Relaxed structures from a DFT study of ClF3 adsorbed on 4H-SiC(0001), with one OH on each top Si atom

They can include metastable forms and reference structures, such as a clean host or a free molecule. Learned potentials proposed many of the starting structures, and made any amorphous part.

A slab (C48ClF3H24O12Si48), relaxed in r2SCAN+rVV10 with the first 36 atoms held:
136
Lattice="10.6518 0 0 -5.3259 9.2248 0 0 0 32" pbc="T T F"
H 0 0 5
H 5.326 0 5
H 2.663 1.538 5
H 7.989 1.538 5
H 0 3.075 5
H 5.326 3.075 5
H -2.663 4.613 5
H 2.663 4.613 5
H 0 6.15 5
H 5.326 6.15 5
H -2.663 7.688 5
H 2.663 7.688 5
C 0 0 6.098
C 5.326 0 6.098
C 2.663 1.537 6.098
C 7.989 1.537 6.098
C 0 3.075 6.098
C 5.326 3.075 6.098
C -2.663 4.612 6.098
C 2.663 4.612 6.098
C 0 6.15 6.098
C 5.326 6.15 6.098
C -2.663 7.687 6.098
C 2.663 7.687 6.098
Si 3.551 0 6.729
Si 8.877 0 6.729
Si 0.888 1.537 6.729
Si 6.213 1.537 6.729
Si -1.775 3.075 6.729
Si 3.551 3.075 6.729
Si 0.888 4.612 6.729
Si 6.213 4.612 6.729
Si -1.775 6.15 6.729
Si 3.551 6.15 6.729
Si -4.438 7.687 6.729
Si 0.888 7.687 6.729
C 3.551 0.001 8.616
C 8.877 0.001 8.617
C 0.888 1.535 8.617
C 6.213 1.538 8.618
C -1.775 3.076 8.616
C 3.551 3.076 8.617
C 0.889 4.611 8.617
C 6.213 4.612 8.617
C -1.775 6.151 8.616
C 3.551 6.151 8.617
C 0.889 7.686 8.616
C 6.213 7.685 8.618
Si 2.663 1.538 9.246
Si 7.989 1.54 9.246
Si 0.001 3.073 9.245
Si 5.325 3.075 9.248
Si -2.663 4.614 9.245
Si 2.664 4.614 9.248
Si 0.001 6.149 9.244
Si 5.325 6.147 9.248
Si -2.663 7.689 9.245
Si 2.664 7.689 9.246
Si 0.001 9.223 9.245
Si 5.326 9.223 9.247
C 2.664 1.541 11.128
C 7.988 1.542 11.128
C 0.001 3.07 11.127
C 5.325 3.074 11.134
C -2.662 4.616 11.126
C 2.664 4.616 11.133
C 0.001 6.146 11.126
C 5.325 6.144 11.134
C -2.663 7.692 11.127
C 2.665 7.692 11.13
C 0.001 9.221 11.127
C 5.326 9.22 11.13
Si 1.775 0.006 11.764
Si 7.102 0.007 11.763
Si 4.44 1.532 11.763
Si 9.764 1.531 11.763
Si 1.775 3.078 11.763
Si 7.102 3.082 11.765
Si -0.887 4.606 11.759
Si 4.437 4.608 11.776
Si -3.549 6.156 11.762
Si 1.776 6.157 11.761
Si -0.888 7.682 11.76
Si 4.44 7.681 11.768
C -0.881 4.597 13.647
C -3.543 6.165 13.646
C 1.78 0.016 13.657
C 7.107 0.017 13.655
C 4.446 1.521 13.65
C 9.767 1.52 13.652
C 1.779 3.085 13.654
C 7.106 3.094 13.656
C 4.439 4.598 13.685
C 1.78 6.168 13.652
C -0.883 7.672 13.651
C 4.445 7.671 13.662
Si 2.677 1.553 14.264
Si 8 1.558 14.265
Si 0.007 3.054 14.265
Si 5.34 3.051 14.271
Si -2.648 4.634 14.262
Si 2.66 4.625 14.259
Si 0.008 6.132 14.252
Si 5.347 6.137 14.279
Si -2.651 7.704 14.263
Si 2.676 7.709 14.266
Si -5.314 9.209 14.269
Si 0.012 9.206 14.262
O 2.837 1.622 15.904
O 8.104 1.628 15.912
O 0.1 2.999 15.906
O 5.43 2.959 15.92
O -2.536 4.711 15.908
O 2.608 4.742 15.926
O 0.124 6.054 15.905
O 5.557 6.1 15.908
O -2.525 7.774 15.908
O 2.78 7.778 15.913
O 0.112 9.131 15.91
O -5.2 9.153 15.915
H 1.785 5.201 16.196
H 7.315 2.007 16.329
H 4.688 2.46 16.299
H -0.687 2.629 16.334
H 7.331 5.11 16.319
H -0.663 5.668 16.323
H -3.338 8.073 16.344
H 1.989 8.15 16.333
H -0.689 8.769 16.321
H 2.056 1.88 16.418
H 4.648 8.831 16.35
H 4.84 5.862 16.515
Cl 3.108 4.036 18.193
F 4.309 5.324 18.207
F 1.938 2.753 18.306
F 3.508 3.741 19.744

A slab (C48ClF3H24O12Si48), relaxed in r2SCAN+rVV10 with the first 36 atoms held:
136
Lattice="10.6518 0 0 -5.3259 9.2248 0 0 0 32" pbc="T T F"
H 0 0 5
H 5.326 0 5
H 2.663 1.538 5
H 7.989 1.538 5
H 0 3.075 5
H 5.326 3.075 5
H -2.663 4.613 5
H 2.663 4.613 5
H 0 6.15 5
H 5.326 6.15 5
H -2.663 7.688 5
H 2.663 7.688 5
C 0 0 6.098
C 5.326 0 6.098
C 2.663 1.537 6.098
C 7.989 1.537 6.098
C 0 3.075 6.098
C 5.326 3.075 6.098
C -2.663 4.612 6.098
C 2.663 4.612 6.098
C 0 6.15 6.098
C 5.326 6.15 6.098
C -2.663 7.687 6.098
C 2.663 7.687 6.098
Si 3.551 0 6.729
Si 8.877 0 6.729
Si 0.888 1.537 6.729
Si 6.213 1.537 6.729
Si -1.775 3.075 6.729
Si 3.551 3.075 6.729
Si 0.888 4.612 6.729
Si 6.213 4.612 6.729
Si -1.775 6.15 6.729
Si 3.551 6.15 6.729
Si -4.438 7.687 6.729
Si 0.888 7.687 6.729
C 3.55 0.001 8.617
C 8.877 0.001 8.616
C 0.887 1.538 8.618
C 6.214 1.536 8.616
C -1.775 3.076 8.618
C 3.551 3.076 8.616
C 0.888 4.611 8.617
C 6.215 4.611 8.618
C -1.775 6.151 8.618
C 3.551 6.15 8.616
C -4.438 7.686 8.616
C 0.887 7.685 8.617
Si 2.663 1.54 9.245
Si 7.989 1.538 9.246
Si -0.001 3.075 9.249
Si 5.327 3.073 9.245
Si -2.661 4.614 9.248
Si 2.664 4.613 9.245
Si -0.001 6.147 9.248
Si 5.327 6.148 9.245
Si -2.663 7.689 9.246
Si 2.663 7.688 9.245
Si -5.326 9.223 9.245
Si 0 9.223 9.245
C 2.662 1.543 11.128
C 7.989 1.541 11.129
C -0.001 3.074 11.135
C 5.327 3.071 11.127
C -2.661 4.616 11.135
C 2.664 4.615 11.126
C -0.001 6.144 11.134
C 5.327 6.146 11.128
C -2.663 7.691 11.129
C 2.664 7.69 11.127
C 0 9.221 11.127
C 5.326 9.221 11.127
Si 1.775 0.007 11.762
Si 7.101 0.004 11.761
Si 4.438 1.532 11.761
Si 9.765 1.532 11.764
Si 1.775 3.082 11.765
Si 7.101 3.079 11.763
Si -0.888 4.608 11.78
Si 4.439 4.606 11.761
Si -3.55 6.156 11.763
Si 1.777 6.154 11.762
Si -0.887 7.682 11.763
Si 4.439 7.682 11.761
C 4.443 1.524 13.649
C 1.783 6.163 13.648
C 1.78 0.018 13.653
C 7.105 0.012 13.651
C 9.77 1.521 13.652
C 1.78 3.092 13.657
C 7.106 3.088 13.654
C -0.882 4.602 13.691
C 4.444 4.597 13.651
C -3.544 6.166 13.657
C -0.882 7.677 13.653
C 4.444 7.672 13.652
Si 2.676 1.558 14.262
Si 8 1.55 14.257
Si 0.013 3.049 14.279
Si 5.336 3.056 14.264
Si -2.659 4.627 14.27
Si 2.676 4.633 14.262
Si 5.336 6.132 14.256
Si 0.02 6.15 14.275
Si -2.65 7.711 14.257
Si 2.676 7.703 14.262
Si -5.314 9.206 14.264
Si 0.012 9.213 14.262
O 2.791 1.629 15.91
O 8.13 1.604 15.896
O 0.128 2.949 15.923
O 5.427 2.994 15.911
O -2.696 4.702 15.938
O 2.782 4.713 15.91
O 5.451 6.05 15.909
O 0.213 6.146 15.908
O -2.517 7.78 15.9
O 2.804 7.777 15.907
O -5.207 9.132 15.91
O 0.117 9.168 15.911
H 7.117 5.101 16.242
H 1.991 1.983 16.33
H 4.624 2.635 16.32
H 1.997 5.106 16.324
H 4.648 5.697 16.326
H 1.996 8.089 16.342
H 4.636 8.798 16.329
H -0.716 8.925 16.344
H 7.352 1.935 16.367
H -0.615 2.495 16.352
H -3.317 8.082 16.356
H -0.533 6.34 16.498
F -1.41 6.283 18.137
Cl -1.601 4.528 18.155
F 8.923 2.808 18.283
F -0.905 4.538 19.626

A slab (C48ClF3H24O12Si48), relaxed in r2SCAN+rVV10 with the first 36 atoms held:
136
Lattice="10.6518 0 0 -5.3259 9.2248 0 0 0 32" pbc="T T F"
H 0 0 5
H 5.326 0 5
H 2.663 1.538 5
H 7.989 1.538 5
H 0 3.075 5
H 5.326 3.075 5
H -2.663 4.613 5
H 2.663 4.613 5
H 0 6.15 5
H 5.326 6.15 5
H -2.663 7.688 5
H 2.663 7.688 5
C 0 0 6.098
C 5.326 0 6.098
C 2.663 1.537 6.098
C 7.989 1.537 6.098
C 0 3.075 6.098
C 5.326 3.075 6.098
C -2.663 4.612 6.098
C 2.663 4.612 6.098
C 0 6.15 6.098
C 5.326 6.15 6.098
C -2.663 7.687 6.098
C 2.663 7.687 6.098
Si 3.551 0 6.729
Si 8.877 0 6.729
Si 0.888 1.537 6.729
Si 6.213 1.537 6.729
Si -1.775 3.075 6.729
Si 3.551 3.075 6.729
Si 0.888 4.612 6.729
Si 6.213 4.612 6.729
Si -1.775 6.15 6.729
Si 3.551 6.15 6.729
Si -4.438 7.687 6.729
Si 0.888 7.687 6.729
C 3.551 0.001 8.617
C 8.877 0.001 8.616
C 0.888 1.536 8.616
C 6.213 1.536 8.616
C -1.775 3.076 8.616
C 3.551 3.076 8.616
C 0.888 4.611 8.616
C 6.214 4.611 8.616
C -1.775 6.151 8.616
C 3.551 6.151 8.617
C -4.438 7.686 8.616
C 0.888 7.686 8.616
Si 2.663 1.539 9.246
Si 7.989 1.539 9.244
Si 0.001 3.074 9.245
Si 5.326 3.073 9.245
Si -2.663 4.614 9.245
Si 2.663 4.614 9.245
Si 0 6.149 9.245
Si 5.326 6.148 9.245
Si -2.663 7.689 9.246
Si 2.663 7.689 9.245
Si -5.325 9.223 9.245
Si 0 9.223 9.245
C 2.663 1.542 11.129
C 7.989 1.542 11.126
C 0.001 3.071 11.129
C 5.327 3.071 11.128
C -2.663 4.617 11.128
C 2.663 4.616 11.128
C 0 6.146 11.127
C 5.326 6.145 11.129
C -2.663 7.692 11.129
C 2.664 7.692 11.127
C 0 9.22 11.127
C 5.327 9.22 11.127
Si 1.776 0.007 11.764
Si 7.101 0.006 11.761
Si 4.439 1.531 11.762
Si 9.764 1.53 11.759
Si 1.776 3.081 11.765
Si 7.102 3.082 11.762
Si -0.887 4.607 11.762
Si 4.439 4.606 11.763
Si -3.55 6.156 11.763
Si 1.776 6.157 11.76
Si -0.887 7.681 11.762
Si 4.439 7.681 11.762
C 9.769 1.519 13.648
C 1.782 6.167 13.649
C 1.782 0.018 13.657
C 7.107 0.017 13.651
C 4.444 1.521 13.651
C 1.781 3.091 13.659
C 7.108 3.093 13.653
C -0.882 4.598 13.652
C 4.444 4.594 13.656
C -3.545 6.167 13.654
C -0.882 7.671 13.654
C 4.444 7.67 13.654
Si 2.677 1.557 14.269
Si 8.001 1.557 14.258
Si 0.008 3.055 14.257
Si 5.339 3.054 14.263
Si -2.65 4.633 14.266
Si 2.674 4.633 14.261
Si 0.013 6.131 14.259
Si 5.338 6.13 14.263
Si -2.651 7.707 14.264
Si 2.675 7.707 14.26
Si -5.314 9.206 14.262
Si 0.013 9.207 14.261
O 2.825 1.623 15.911
O 8.108 1.63 15.908
O 0.069 2.961 15.903
O 5.439 2.978 15.912
O -2.546 4.705 15.912
O 2.747 4.733 15.914
O 0.146 6.063 15.907
O 5.439 6.056 15.912
O -2.54 7.776 15.912
O 2.769 7.783 15.91
O -5.211 9.131 15.91
O 0.124 9.134 15.91
H 7.318 2.012 16.322
H -0.728 2.544 16.271
H 4.651 2.581 16.316
H 7.313 5.075 16.33
H 1.968 5.198 16.261
H 4.644 5.681 16.322
H -3.337 8.131 16.335
H 1.973 8.168 16.311
H -0.679 8.791 16.33
H 4.644 8.764 16.325
H 2.055 1.945 16.404
H -0.656 5.77 16.368
F 1.675 2.599 18.484
F -0.593 2.998 18.648
Cl 0.676 3.993 18.623
F -0.435 5.296 18.752

A slab (C48ClF3H24O12Si48), relaxed in r2SCAN+rVV10 with the first 36 atoms held:
136
Lattice="10.6518 0 0 -5.3259 9.2248 0 0 0 32" pbc="T T F"
H 0 0 5
H 5.326 0 5
H 2.663 1.538 5
H 7.989 1.538 5
H 0 3.075 5
H 5.326 3.075 5
H -2.663 4.613 5
H 2.663 4.613 5
H 0 6.15 5
H 5.326 6.15 5
H -2.663 7.688 5
H 2.663 7.688 5
C 0 0 6.098
C 5.326 0 6.098
C 2.663 1.537 6.098
C 7.989 1.537 6.098
C 0 3.075 6.098
C 5.326 3.075 6.098
C -2.663 4.612 6.098
C 2.663 4.612 6.098
C 0 6.15 6.098
C 5.326 6.15 6.098
C -2.663 7.687 6.098
C 2.663 7.687 6.098
Si 3.551 0 6.729
Si 8.877 0 6.729
Si 0.888 1.537 6.729
Si 6.213 1.537 6.729
Si -1.775 3.075 6.729
Si 3.551 3.075 6.729
Si 0.888 4.612 6.729
Si 6.213 4.612 6.729
Si -1.775 6.15 6.729
Si 3.551 6.15 6.729
Si -4.438 7.687 6.729
Si 0.888 7.687 6.729
C 3.551 0 8.617
C 8.877 0.002 8.617
C 0.888 1.536 8.616
C 6.214 1.536 8.617
C -1.775 3.076 8.617
C 3.552 3.076 8.617
C 0.888 4.611 8.616
C 6.214 4.611 8.617
C -1.776 6.15 8.617
C 3.551 6.151 8.617
C -4.438 7.686 8.617
C 0.888 7.686 8.616
Si 0 -0.001 9.245
Si 2.663 1.538 9.245
Si 7.989 1.54 9.247
Si 0 3.073 9.245
Si 5.327 3.073 9.246
Si -2.663 4.613 9.247
Si 2.663 4.614 9.245
Si 0 6.148 9.245
Si 5.327 6.148 9.246
Si -2.663 7.688 9.246
Si 2.663 7.689 9.244
Si 0 9.223 9.245
C 2.664 1.541 11.128
C 7.988 1.543 11.132
C 0.001 3.07 11.127
C 5.327 3.071 11.13
C -2.663 4.616 11.132
C 2.663 4.616 11.127
C 0 6.146 11.126
C 5.327 6.146 11.13
C -2.663 7.69 11.13
C 2.663 7.692 11.126
C 0.001 9.219 11.127
C 5.326 9.222 11.128
Si 1.775 0.005 11.764
Si 7.102 0.005 11.762
Si 4.44 1.53 11.76
Si 9.765 1.532 11.765
Si 1.776 3.081 11.762
Si 7.101 3.082 11.771
Si -0.886 4.606 11.762
Si 4.438 4.606 11.762
Si -3.55 6.155 11.768
Si 1.776 6.156 11.76
Si -0.887 7.68 11.763
Si 4.438 7.683 11.761
C 4.445 1.519 13.65
C -0.88 4.596 13.649
C 1.782 6.166 13.649
C 4.443 7.674 13.648
C 1.781 0.015 13.655
C 7.106 0.015 13.653
C 9.769 1.523 13.657
C 1.782 3.09 13.653
C 7.104 3.093 13.672
C 4.443 4.597 13.654
C -3.545 6.164 13.663
C -0.882 7.67 13.654
Si 2.674 1.554 14.257
Si 8.002 1.551 14.267
Si 0.014 3.058 14.265
Si 5.331 3.058 14.259
Si -2.644 4.635 14.274
Si 2.673 4.632 14.263
Si 0.015 6.129 14.262
Si 5.335 6.136 14.26
Si -2.65 7.705 14.269
Si 2.676 7.704 14.259
Si -5.314 9.206 14.266
Si 0.013 9.202 14.261
O 2.817 1.621 15.902
O 8.116 1.601 15.916
O 5.35 2.929 15.927
O 0.137 2.989 15.909
O -2.468 4.688 15.91
O 2.777 4.707 15.91
O 0.127 6.056 15.908
O 5.409 6.072 15.904
O -2.535 7.773 15.914
O 2.785 7.766 15.908
O -5.204 9.132 15.911
O 0.12 9.136 15.91
H 4.547 2.459 16.235
H -0.666 2.67 16.347
H 1.964 5.032 16.328
H -0.668 5.683 16.322
H 4.56 5.827 16.306
H -3.339 8.096 16.348
H 1.977 8.093 16.332
H -0.678 8.779 16.331
H 4.644 8.794 16.334
H 7.296 1.86 16.357
H 2.055 2.003 16.362
H 7.459 5.025 16.457
Cl 5.346 3.915 18.288
F 6.755 4.955 18.283
F 3.951 2.905 18.422
F 5.147 4.312 19.85
